Relaxed structures from a DFT study of these cases:
- interstitial N in AuAl2 (Fm-3m)
- a neutral Al vacancy in AuAl2 (Fm-3m)
- N trapped at a vacancy of Al in AuAl2 (Fm-3m)
- a neutral Au vacancy in AuAl2 (Fm-3m)
- N trapped at a vacancy of Au in AuAl2 (Fm-3m)
- N migration by the interstitial mechanism in AuAl2 (Fm-3m)

They can include metastable forms, forms that only their symmetry keeps from distorting, and reference structures, such as a clean host or a free molecule. Many lattices were held, and may come from another functional. Learned potentials proposed many of the starting structures, and made any amorphous part.

A supercell (64 Al, 32 Au and 1 N atoms), relaxed in r2SCAN:
97
Lattice="0 -12.0103 0 -12.0103 0 0 0 0 -12.0103" pbc="T T T"
Au -11.923 -6.025 -11.923
Au -6.097 -6.024 -11.922
Al -10.585 -4.303 -10.586
Al -7.434 -4.302 -10.585
Al -10.531 -10.545 -10.531
Al -7.488 -10.545 -10.531
Al -4.481 -10.52 -10.535
Al -1.528 -10.52 -10.535
Al -4.51 -7.513 -10.502
Al -1.498 -7.513 -10.502
Al -4.502 -4.491 -10.499
Al -1.506 -4.492 -10.499
Al -10.525 -1.451 -10.525
Al -7.493 -1.451 -10.525
Al -4.475 -1.482 -10.546
Al -1.533 -1.482 -10.546
Al -10.424 -7.663 -10.425
Al -7.597 -7.663 -10.424
Au -9.009 -11.994 -9.009
Au -5.956 -9.055 -9.01
Au -0.053 -9.056 -9.01
N -9.011 -7.649 -9.015
Au -3.004 -6.006 -9.01
Au -9.009 -5.438 -9.006
Au -5.955 -2.918 -9.009
Au -0.053 -2.919 -9.009
Au -3.004 0.001 -9.009
Al -10.421 -7.66 -7.6
Al -7.598 -7.66 -7.6
Al -10.531 -10.544 -7.489
Al -7.488 -10.543 -7.488
Al -4.481 -10.519 -7.485
Al -1.527 -10.519 -7.484
Al -4.511 -7.513 -7.517
Al -1.498 -7.513 -7.517
Al -4.502 -4.491 -7.52
Al -1.507 -4.491 -7.52
Al -10.525 -1.45 -7.493
Al -7.493 -1.45 -7.493
Al -4.475 -1.481 -7.472
Al -1.533 -1.482 -7.473
Al -10.586 -4.302 -7.432
Al -7.433 -4.302 -7.433
Au -11.924 -6.024 -6.096
Au -6.096 -6.024 -6.097
Au -5.98 -12.004 -5.98
Au -0.028 -12.004 -5.98
Au -9.01 -9.054 -5.958
Au -3.004 -8.981 -5.996
Au -3.004 -3.035 -5.995
Au -9.009 -2.918 -5.955
Al -10.534 -10.519 -4.482
Al -7.485 -10.518 -4.483
Al -4.496 -10.499 -4.496
Al -1.512 -10.499 -4.496
Al -10.502 -7.513 -4.511
Al -7.517 -7.513 -4.511
Al -4.533 -7.481 -4.533
Al -1.476 -7.482 -4.533
Al -10.499 -4.491 -4.502
Al -7.52 -4.491 -4.502
Al -4.535 -4.536 -4.535
Al -1.474 -4.536 -4.535
Al -10.547 -1.481 -4.476
Al -7.472 -1.481 -4.476
Al -4.498 -1.52 -4.498
Al -1.51 -1.52 -4.498
Au -5.996 -8.981 -3.005
Au -0.013 -8.982 -3.005
Au -9.009 -6.006 -3.004
Au -3.005 -6.012 -3.004
Au -5.994 -3.035 -3.004
Au -0.014 -3.035 -3.004
Au -9.009 0.001 -3.005
Au -3.004 -0.002 -3.004
Al -10.535 -10.521 -1.529
Al -7.484 -10.52 -1.528
Al -4.496 -10.499 -1.513
Al -1.512 -10.499 -1.512
Al -10.502 -7.513 -1.499
Al -7.517 -7.513 -1.498
Al -4.533 -7.482 -1.476
Al -1.476 -7.482 -1.476
Al -10.499 -4.491 -1.506
Al -7.52 -4.491 -1.506
Al -4.535 -4.537 -1.473
Al -1.473 -4.537 -1.473
Al -10.546 -1.482 -1.533
Al -7.473 -1.482 -1.533
Al -4.498 -1.52 -1.511
Al -1.51 -1.52 -1.511
Au -9.01 -9.057 -0.055
Au -9.009 -2.919 -0.053
Au -5.98 -12.005 -0.029
Au -0.028 -12.005 -0.029
Au -3.004 -8.982 -0.013
Au -3.004 -3.035 -0.014

A supercell (64 Al, 32 Au and 1 N atoms), relaxed in r2SCAN:
97
Lattice="0 -12.0103 0 -12.0103 0 0 0 0 -12.0103" pbc="T T T"
Au -9.02 -9.025 -11.984
Au -6.077 -11.976 -11.905
Al -10.596 -10.553 -10.597
Al -4.452 -7.458 -10.567
Al -10.638 -1.681 -10.64
Al -7.494 -1.636 -10.572
Al -4.522 -10.488 -10.485
Al -1.512 -10.514 -10.522
Al -10.504 -7.502 -10.505
Al -7.48 -7.482 -10.511
Al -1.491 -7.525 -10.505
Al -10.518 -4.548 -10.519
Al -7.506 -4.527 -10.529
Al -4.502 -4.51 -10.522
Al -1.533 -4.532 -10.549
Al -4.5 -1.502 -10.497
Al -1.531 -1.526 -10.514
Al -7.644 -10.353 -10.259
Au -9.18 -0.383 -9.181
Au -11.983 -9.025 -9.021
Au -5.864 -8.877 -8.98
Au -9.001 -6.008 -9.002
Au -2.998 -6.006 -9.006
Au -0.06 -3.076 -9.022
Au -5.99 -3.03 -9.012
Au -2.993 0.001 -9.009
N -8.57 -10.385 -8.571
Al -10.258 -10.353 -7.645
Al -4.448 -10.504 -7.505
Al -1.469 -10.506 -7.511
Al -10.51 -7.481 -7.481
Al -1.478 -7.522 -7.518
Al -7.464 -7.402 -7.465
Al -10.528 -4.527 -7.508
Al -7.485 -4.509 -7.486
Al -4.479 -4.48 -7.492
Al -1.525 -4.518 -7.485
Al -10.57 -1.636 -7.496
Al -7.504 -1.582 -7.505
Al -4.502 -1.503 -7.511
Al -1.483 -1.493 -7.519
Al -4.436 -7.441 -7.422
Al -7.279 -10.227 -7.28
Au -11.903 -11.976 -6.078
Au -2.979 -9.021 -5.991
Au -5.959 -5.954 -5.96
Au -0.019 -6.004 -6
Au -9.011 -3.03 -5.992
Au -2.985 -2.961 -6.003
Au -6.034 -0.006 -6.036
Au -8.979 -8.877 -5.865
Al -10.483 -10.488 -4.523
Al -4.507 -10.511 -4.509
Al -1.461 -10.526 -4.529
Al -10.566 -7.458 -4.453
Al -4.484 -7.509 -4.486
Al -1.504 -7.504 -4.498
Al -10.521 -4.51 -4.503
Al -7.491 -4.48 -4.48
Al -4.478 -4.455 -4.479
Al -1.509 -4.494 -4.51
Al -10.496 -1.502 -4.501
Al -7.509 -1.503 -4.503
Al -4.516 -1.481 -4.518
Al -1.466 -1.463 -4.538
Al -7.504 -10.504 -4.449
Al -7.421 -7.441 -4.438
Au -3.011 -12.002 -3.013
Au -5.989 -9.021 -2.981
Au -0.005 -9.02 -3.005
Au -9.005 -6.006 -2.999
Au -2.998 -5.999 -2.999
Au -6.002 -2.961 -2.987
Au -0.011 -2.996 -3.025
Au -9.008 0.001 -2.994
Al -10.521 -10.514 -1.514
Al -7.509 -10.506 -1.47
Al -4.527 -10.526 -1.463
Al -1.515 -10.511 -1.516
Al -10.504 -7.525 -1.492
Al -7.516 -7.522 -1.479
Al -4.496 -7.503 -1.506
Al -1.502 -7.512 -1.503
Al -10.547 -4.532 -1.534
Al -7.483 -4.518 -1.527
Al -4.509 -4.494 -1.511
Al -1.504 -4.501 -1.506
Al -10.513 -1.526 -1.533
Al -7.517 -1.493 -1.484
Al -4.536 -1.463 -1.468
Al -1.535 -1.526 -1.536
Au -9.021 -3.076 -0.061
Au -3.003 -9.02 -0.006
Au -5.998 -6.004 -0.02
Au -0.008 -6.024 -0.009
Au -3.024 -2.996 -0.013
Au -0.045 -0.038 -0.046

A supercell (64 Al, 32 Au and 1 N atoms), relaxed in r2SCAN:
97
Lattice="0 -12.0103 0 -12.0103 0 0 0 0 -12.0103" pbc="T T T"
Au -9.009 -9.013 -12.003
Al -10.538 -10.51 -10.553
Al -7.48 -10.51 -10.553
Al -4.49 -10.511 -10.524
Al -1.517 -10.511 -10.524
Al -10.513 -7.512 -10.505
Al -7.504 -7.512 -10.505
Al -4.489 -7.494 -10.523
Al -1.518 -7.494 -10.523
Al -10.505 -4.51 -10.509
Al -7.512 -4.51 -10.509
Al -4.503 -4.509 -10.519
Al -1.504 -4.509 -10.519
Al -10.551 -1.533 -10.54
Al -7.466 -1.533 -10.54
Al -4.498 -1.51 -10.517
Al -1.509 -1.511 -10.517
Au -9.009 -0.125 -9.121
Au -5.966 -8.989 -9.028
Au -0.042 -8.989 -9.028
Au -9.009 -6.014 -9.003
Au -3.003 -5.996 -9.012
Au -5.991 -3.015 -9.014
Au -0.016 -3.016 -9.014
Au -3.003 -0.013 -9.018
N -9.008 -10.296 -7.72
Al -10.754 -10.505 -7.514
Al -7.263 -10.505 -7.514
Al -4.446 -10.51 -7.507
Al -1.56 -10.51 -7.507
Al -10.538 -7.464 -7.507
Al -7.479 -7.464 -7.506
Al -4.49 -7.493 -7.506
Al -1.517 -7.493 -7.506
Al -10.522 -4.503 -7.506
Al -7.495 -4.503 -7.506
Al -4.496 -4.502 -7.507
Al -1.51 -4.502 -7.507
Al -10.53 -1.547 -7.511
Al -7.487 -1.547 -7.511
Al -4.496 -1.511 -7.505
Al -1.51 -1.511 -7.506
Au -3.003 -8.999 -5.994
Au -5.987 -5.99 -5.999
Au -0.02 -5.99 -5.999
Au -9.008 -3.002 -6.005
Au -3.002 -3.004 -6.003
Au -5.996 -0.018 -5.989
Au -0.011 -0.017 -5.989
Au -9.009 -8.895 -5.882
Al -10.531 -10.506 -4.46
Al -7.486 -10.506 -4.46
Al -4.497 -10.511 -4.496
Al -1.51 -10.511 -4.496
Al -10.55 -7.477 -4.474
Al -7.467 -7.477 -4.475
Al -4.497 -7.499 -4.497
Al -1.509 -7.5 -4.496
Al -10.508 -4.502 -4.502
Al -7.509 -4.501 -4.502
Al -4.497 -4.497 -4.494
Al -1.51 -4.497 -4.494
Al -10.508 -1.507 -4.498
Al -7.508 -1.507 -4.498
Al -4.497 -1.508 -4.498
Al -1.509 -1.508 -4.498
Au -5.991 -9.003 -2.992
Au -0.016 -9.003 -2.991
Au -9.008 -6.006 -3.004
Au -3.004 -5.998 -2.994
Au -12.008 -3.004 -3.002
Au -6.008 -3.004 -3.002
Au -9.008 0.001 -3.004
Au -3.003 -0.003 -3.002
Al -10.523 -10.51 -1.503
Al -7.494 -10.509 -1.503
Al -4.497 -10.509 -1.505
Al -1.511 -10.509 -1.505
Al -10.505 -7.508 -1.496
Al -7.512 -7.508 -1.496
Al -4.503 -7.498 -1.498
Al -1.504 -7.498 -1.498
Al -10.505 -4.505 -1.502
Al -7.512 -4.505 -1.501
Al -4.513 -4.506 -1.501
Al -1.494 -4.505 -1.501
Al -10.508 -1.504 -1.505
Al -7.509 -1.504 -1.505
Al -4.497 -1.512 -1.509
Al -1.51 -1.512 -1.509
Au -3.004 -9.005 -0.011
Au -12.005 -6.006 -0.001
Au -6.013 -6.006 0
Au -9.008 -3.002 0
Au -3.003 -3.012 -0.008
Au -5.987 -0.007 -0.017
Au -0.02 -0.008 -0.017

A supercell (63 Al, 32 Au and 1 N atoms), relaxed in r2SCAN:
96
Lattice="0 -12.0103 0 -12.0103 0 0 0 0 -12.0103" pbc="T T T"
Au -0.004 -11.963 -11.953
Au -3.052 -3 -11.952
Au -12.003 -6.105 -11.92
Au -8.909 -3.011 -11.921
Al -10.483 -10.487 -10.493
Al -7.495 -10.499 -10.518
Al -4.526 -10.489 -10.514
Al -1.534 -10.494 -10.511
Al -10.459 -7.545 -10.47
Al -7.496 -7.518 -10.518
Al -4.516 -7.519 -10.518
Al -1.546 -7.544 -10.479
Al -7.47 -4.556 -10.47
Al -4.528 -4.531 -10.492
Al -1.506 -4.524 -10.485
Al -10.491 -1.498 -10.486
Al -7.471 -1.459 -10.48
Al -4.52 -1.47 -10.51
Al -1.517 -1.487 -10.529
Al -10.473 -4.541 -10.442
Au -8.992 -11.983 -9.016
Au -3.035 -11.979 -9.017
Au -6.009 -9.006 -9.001
Au -0.003 -9.011 -9.009
Au -8.973 -6.041 -8.985
Au -3.031 -6.023 -9.016
Au -12.006 -3.008 -9.019
Au -6.005 -3.001 -9.008
Al -1.519 -4.514 -7.556
Al -10.5 -1.485 -7.555
Al -1.515 -1.488 -7.582
Al -10.472 -10.47 -7.526
Al -7.504 -10.5 -7.49
Al -4.518 -10.496 -7.488
Al -1.55 -10.464 -7.53
Al -10.482 -7.531 -7.5
Al -7.496 -7.518 -7.472
Al -4.514 -7.511 -7.489
Al -1.529 -7.519 -7.513
Al -10.495 -4.519 -7.541
Al -7.484 -4.533 -7.499
Al -4.544 -4.542 -7.526
Al -7.496 -1.474 -7.513
Al -4.55 -1.453 -7.531
Au -0.003 -11.938 -6.109
Au -0.003 -6.031 -6.06
Au -8.983 -3 -6.059
Au -3.076 -3 -6.11
Au -6.016 -11.999 -5.97
Au -8.996 -9.016 -5.967
Au -3.015 -8.999 -5.969
Au -5.998 -6.018 -5.967
Al -10.461 -4.553 -4.664
Al -1.582 -4.541 -4.701
Al -10.474 -1.422 -4.7
Al -1.617 -1.387 -4.75
Al -10.52 -10.504 -4.512
Al -7.546 -10.542 -4.461
Al -4.511 -10.503 -4.498
Al -1.484 -10.496 -4.51
Al -10.517 -7.509 -4.512
Al -7.525 -7.489 -4.475
Al -4.472 -7.468 -4.461
Al -1.487 -7.5 -4.505
Al -7.504 -4.497 -4.512
Al -4.51 -4.494 -4.513
Al -7.514 -1.516 -4.504
Al -4.517 -1.519 -4.51
Au -0.108 -2.896 -3.524
Au -6.004 -9.01 -2.993
Au -0.001 -9.005 -3.005
Au -9.066 -5.947 -3.006
Au -2.897 -5.901 -2.975
Au -6.008 -3.002 -3.005
Au -9.113 -0.107 -2.974
Au -2.981 -0.023 -3.034
Al -10.539 -10.537 -1.505
Al -7.542 -10.542 -1.529
Al -4.483 -10.531 -1.524
Al -1.503 -10.547 -1.503
Al -10.516 -7.521 -1.501
Al -7.522 -7.492 -1.525
Al -4.473 -7.472 -1.53
Al -1.484 -7.491 -1.495
Al -7.492 -4.497 -1.501
Al -4.477 -4.476 -1.505
N -11.723 -3.292 -1.454
Al -7.522 -1.52 -1.495
Al -4.466 -1.501 -1.502
Al -10.404 -4.611 -1.283
Al -1.322 -4.29 -1.325
Al -10.725 -1.683 -1.326
Au -6.009 -11.999 -0.029
Au -9.005 -9.02 -0.029
Au -3.016 -9.005 -0.029
Au -5.994 -6.009 -0.029

A supercell (63 Al, 32 Au and 1 N atoms), relaxed in r2SCAN:
96
Lattice="0 -12.0103 0 -12.0103 0 0 0 0 -12.0103" pbc="T T T"
Au -2.889 -9.116 -11.994
Au -8.963 -8.963 -11.99
Au -9.116 -2.889 -11.994
N -11.379 -11.379 -11.38
Al -1.103 -10.681 -10.682
Al -10.681 -1.104 -10.682
Al -1.59 -1.59 -10.646
Al -7.442 -10.501 -10.502
Al -4.494 -10.515 -10.516
Al -7.468 -7.468 -10.481
Al -4.454 -7.537 -10.535
Al -1.48 -7.535 -10.499
Al -10.501 -7.442 -10.502
Al -10.515 -4.494 -10.516
Al -7.537 -4.454 -10.535
Al -4.532 -4.532 -10.491
Al -1.5 -4.517 -10.526
Al -7.535 -1.48 -10.499
Al -4.517 -1.499 -10.526
Al -10.289 -10.289 -10.29
Au -2.889 -11.992 -9.117
Au -11.992 -2.889 -9.118
Au -8.963 -11.989 -8.964
Au -11.989 -8.963 -8.963
Au -5.976 -9.002 -9.003
Au -9.002 -5.976 -9.003
Au -2.987 -6.005 -9.018
Au -6.005 -2.987 -9.018
Al -1.462 -4.481 -7.552
Al -4.481 -1.462 -7.552
Al -7.468 -10.48 -7.469
Al -4.454 -10.534 -7.538
Al -1.48 -10.498 -7.536
Al -10.479 -7.468 -7.469
Al -7.504 -7.504 -7.505
Al -4.491 -7.503 -7.504
Al -1.503 -7.489 -7.489
Al -10.534 -4.454 -7.538
Al -7.503 -4.491 -7.504
Al -4.514 -4.514 -7.524
Al -10.498 -1.48 -7.536
Al -7.489 -1.503 -7.49
Al -1.488 -1.488 -7.51
Al -10.501 -10.501 -7.443
Au -3.012 -3.012 -6.055
Au -5.997 -12.009 -5.998
Au -9.002 -9.002 -5.977
Au -2.987 -9.017 -6.006
Au -12.009 -5.997 -5.998
Au -6.01 -6.01 -6.011
Au -9.017 -2.987 -6.006
Au -0.006 -0.006 -6.003
Al -10.515 -10.515 -4.495
Al -7.537 -10.534 -4.455
Al -4.532 -10.49 -4.533
Al -1.5 -10.525 -4.518
Al -1.462 -7.551 -4.482
Al -10.534 -7.537 -4.455
Al -7.503 -7.503 -4.492
Al -4.514 -7.523 -4.515
Al -10.49 -4.532 -4.532
Al -7.523 -4.514 -4.515
Al -4.517 -4.517 -4.518
Al -1.559 -4.538 -4.539
Al -4.539 -1.559 -4.54
Al -10.525 -1.499 -4.518
Al -7.551 -1.462 -4.482
Al -1.525 -1.525 -4.511
Au -0.025 -3.089 -3.09
Au -3.089 -0.025 -3.09
Au -6.005 -9.017 -2.988
Au -3.012 -6.054 -3.013
Au -9.017 -6.005 -2.988
Au -6.054 -3.012 -3.013
Au -9.116 -11.992 -2.89
Au -11.992 -9.116 -2.89
Al -1.589 -10.645 -1.591
Al -4.539 -4.539 -1.56
Al -10.645 -1.589 -1.591
Al -7.535 -10.498 -1.481
Al -4.517 -10.525 -1.5
Al -4.481 -7.551 -1.463
Al -10.498 -7.535 -1.481
Al -7.489 -7.489 -1.504
Al -1.488 -7.509 -1.489
Al -10.525 -4.517 -1.5
Al -7.551 -4.481 -1.463
Al -1.525 -4.511 -1.526
Al -7.509 -1.488 -1.489
Al -4.511 -1.525 -1.526
Au -1.212 -1.212 -1.212
Al -10.681 -10.681 -1.105
Au -5.997 -5.997 0
Au -0.006 -6.002 -0.007
Au -3.089 -3.089 -0.026
Au -6.002 -0.006 -0.008

A supercell (64 Al, 31 Au and 1 N atoms), relaxed in r2SCAN:
96
Lattice="0 -12.0103 0 -12.0103 0 0 0 0 -12.0103" pbc="T T T"
Au -9.125 -9.124 -11.998
Au -2.889 -9.123 -11.997
Au -6.007 -6.005 -12.001
Au -9.125 -2.887 -11.998
Au -2.888 -2.887 -11.999
N -0.001 -0.003 -10.786
Al -10.645 -10.646 -10.452
Al -1.367 -10.645 -10.454
Al -7.51 -10.521 -10.507
Al -4.503 -10.521 -10.507
Al -10.522 -7.509 -10.508
Al -7.542 -7.541 -10.543
Al -4.472 -7.54 -10.542
Al -1.491 -7.509 -10.507
Al -10.522 -4.502 -10.507
Al -7.542 -4.47 -10.542
Al -4.471 -4.47 -10.543
Al -1.491 -4.502 -10.507
Al -7.51 -1.49 -10.507
Al -4.503 -1.49 -10.508
Al -1.368 -1.368 -10.453
Al -10.644 -1.369 -10.45
Au -6.007 -9.005 -9.029
Au -0.001 -8.992 -8.992
Au -9.006 -6.005 -9.029
Au -3.007 -6.005 -9.029
Au -6.006 -3.006 -9.029
Au -0.002 -3.021 -8.989
Au -8.991 -0.001 -8.99
Au -3.021 0 -8.991
Al -10.497 -10.496 -7.494
Al -7.49 -10.506 -7.495
Al -4.523 -10.506 -7.496
Al -1.516 -10.496 -7.495
Al -10.507 -7.489 -7.496
Al -7.501 -7.499 -7.515
Al -4.512 -7.5 -7.515
Al -1.506 -7.489 -7.496
Al -10.507 -4.523 -7.495
Al -7.5 -4.512 -7.515
Al -4.512 -4.511 -7.515
Al -1.506 -4.523 -7.494
Al -10.497 -1.515 -7.494
Al -7.489 -1.505 -7.495
Al -4.523 -1.505 -7.495
Al -1.516 -1.515 -7.494
Au -8.992 -8.99 -6.009
Au -3.021 -8.991 -6.01
Au -6.006 -6.005 -6.003
Au -0.001 -6.006 -5.979
Au -8.991 -3.021 -6.009
Au -3.022 -3.02 -6.009
Au -6.006 0 -5.979
Au -0.001 0 -6.028
Al -10.502 -10.501 -4.548
Al -7.498 -10.491 -4.499
Al -4.514 -10.491 -4.499
Al -1.51 -10.501 -4.548
Al -10.492 -7.497 -4.498
Al -7.501 -7.5 -4.486
Al -4.511 -7.501 -4.486
Al -1.52 -7.498 -4.498
Al -10.492 -4.514 -4.499
Al -7.501 -4.511 -4.486
Al -4.512 -4.511 -4.486
Al -1.521 -4.514 -4.499
Al -10.502 -1.51 -4.548
Al -7.498 -1.519 -4.499
Al -4.515 -1.52 -4.499
Al -1.511 -1.51 -4.548
Au -6.006 -8.999 -2.97
Au -0.001 -9.01 -3.032
Au -9 -6.005 -2.97
Au -3.013 -6.006 -2.97
Au -6.007 -3.011 -2.97
Au -0.001 -3.002 -3.033
Au -9.011 0 -3.032
Au -3.001 -0.001 -3.032
Al -10.551 -10.549 -1.584
Al -1.467 -10.546 -1.585
Al -10.547 -1.466 -1.586
Al -1.463 -1.463 -1.586
Al -7.51 -10.517 -1.507
Al -4.503 -10.517 -1.506
Al -10.518 -7.509 -1.506
Al -7.54 -7.54 -1.457
Al -4.473 -7.539 -1.457
Al -1.495 -7.509 -1.506
Al -10.518 -4.502 -1.507
Al -7.54 -4.471 -1.457
Al -4.473 -4.472 -1.458
Al -1.495 -4.502 -1.507
Al -7.51 -1.494 -1.507
Al -4.503 -1.494 -1.507
Au -0.001 -6.005 -0.006
Au -6.006 0 -0.006

A supercell (64 Al, 31 Au and 1 N atoms), relaxed in r2SCAN:
96
Lattice="0 -12.0103 0 -12.0103 0 0 0 0 -12.0103" pbc="T T T"
Au -9.105 -9.103 -11.994
Au -3.043 -8.97 -11.998
Au -6.016 -5.996 -12.009
Au -2.909 -2.907 -11.994
N -0.625 -11.388 -11.393
Al -10.895 -10.704 -10.702
Al -1.309 -1.119 -10.703
Al -10.419 -1.595 -10.568
Al -7.517 -10.515 -10.514
Al -4.565 -10.503 -10.502
Al -10.524 -7.533 -10.5
Al -7.552 -7.53 -10.531
Al -4.54 -7.473 -10.487
Al -1.51 -7.447 -10.502
Al -10.507 -4.523 -10.525
Al -7.505 -4.508 -10.514
Al -4.483 -4.461 -10.531
Al -1.498 -4.496 -10.514
Al -7.49 -1.505 -10.525
Al -4.48 -1.488 -10.5
Al -1.709 -10.303 -10.304
Au -9.105 -11.993 -9.101
Au -0.02 -2.909 -9.101
Au -3.039 -12.001 -8.973
Au -6.03 -9.003 -9.002
Au -0.012 -8.973 -8.973
Au -9.021 -6.005 -9.016
Au -3.01 -5.983 -9.002
Au -6.008 -2.991 -9.016
Al -10.524 -10.501 -7.532
Al -7.551 -10.531 -7.529
Al -4.538 -10.489 -7.475
Al -10.507 -7.49 -7.489
Al -7.52 -7.503 -7.502
Al -4.512 -7.501 -7.5
Al -1.523 -7.475 -7.475
Al -10.542 -4.482 -7.544
Al -7.503 -4.51 -7.518
Al -4.51 -4.492 -7.502
Al -1.481 -4.462 -7.528
Al -10.52 -1.494 -7.503
Al -7.53 -1.47 -7.544
Al -4.523 -1.506 -7.489
Al -1.512 -1.488 -7.531
Al -1.509 -10.503 -7.448
Au -9.021 -9.017 -6.004
Au -3.01 -9.003 -5.983
Au -6.005 -6.007 -6.006
Au -0.002 -5.998 -5.997
Au -9.004 -3.009 -6.04
Au -2.996 -2.992 -6.003
Au -12.006 -0.006 -6.004
Au -6.015 0.001 -5.997
Al -10.507 -10.526 -4.522
Al -7.503 -10.514 -4.508
Al -4.483 -10.531 -4.461
Al -1.498 -10.515 -4.496
Al -10.542 -7.545 -4.481
Al -7.503 -7.518 -4.509
Al -4.51 -7.503 -4.492
Al -1.481 -7.53 -4.461
Al -10.473 -4.527 -4.526
Al -7.501 -4.512 -4.511
Al -4.494 -4.51 -4.508
Al -1.498 -4.51 -4.508
Al -10.488 -1.525 -4.532
Al -7.486 -1.54 -4.526
Al -4.468 -1.47 -4.481
Al -1.487 -1.506 -4.522
Au -6.008 -9.017 -2.991
Au -9.004 -6.041 -3.007
Au -2.996 -6.005 -2.991
Au -11.965 -3.034 -3.033
Au -5.971 -3.009 -3.007
Au -8.979 -0.047 -3.033
Au -2.91 -11.994 -2.908
Au -0.019 -9.103 -2.908
Al -10.422 -10.573 -1.592
Al -1.44 -1.591 -1.593
Al -7.49 -10.526 -1.506
Al -4.48 -10.5 -1.487
Al -10.52 -7.504 -1.493
Al -7.53 -7.545 -1.469
Al -4.525 -7.487 -1.505
Al -1.513 -7.533 -1.488
Al -10.488 -4.533 -1.524
Al -7.487 -4.526 -1.538
Al -4.468 -4.482 -1.469
Al -1.487 -4.523 -1.505
Al -10.536 -1.477 -1.474
Al -7.48 -1.525 -1.524
Al -4.509 -1.493 -1.493
Al -1.323 -10.69 -1.117
Au -12.007 -6.006 -0.006
Au -8.981 -3.032 -0.047
Au -6.007 -0.006 -0.006
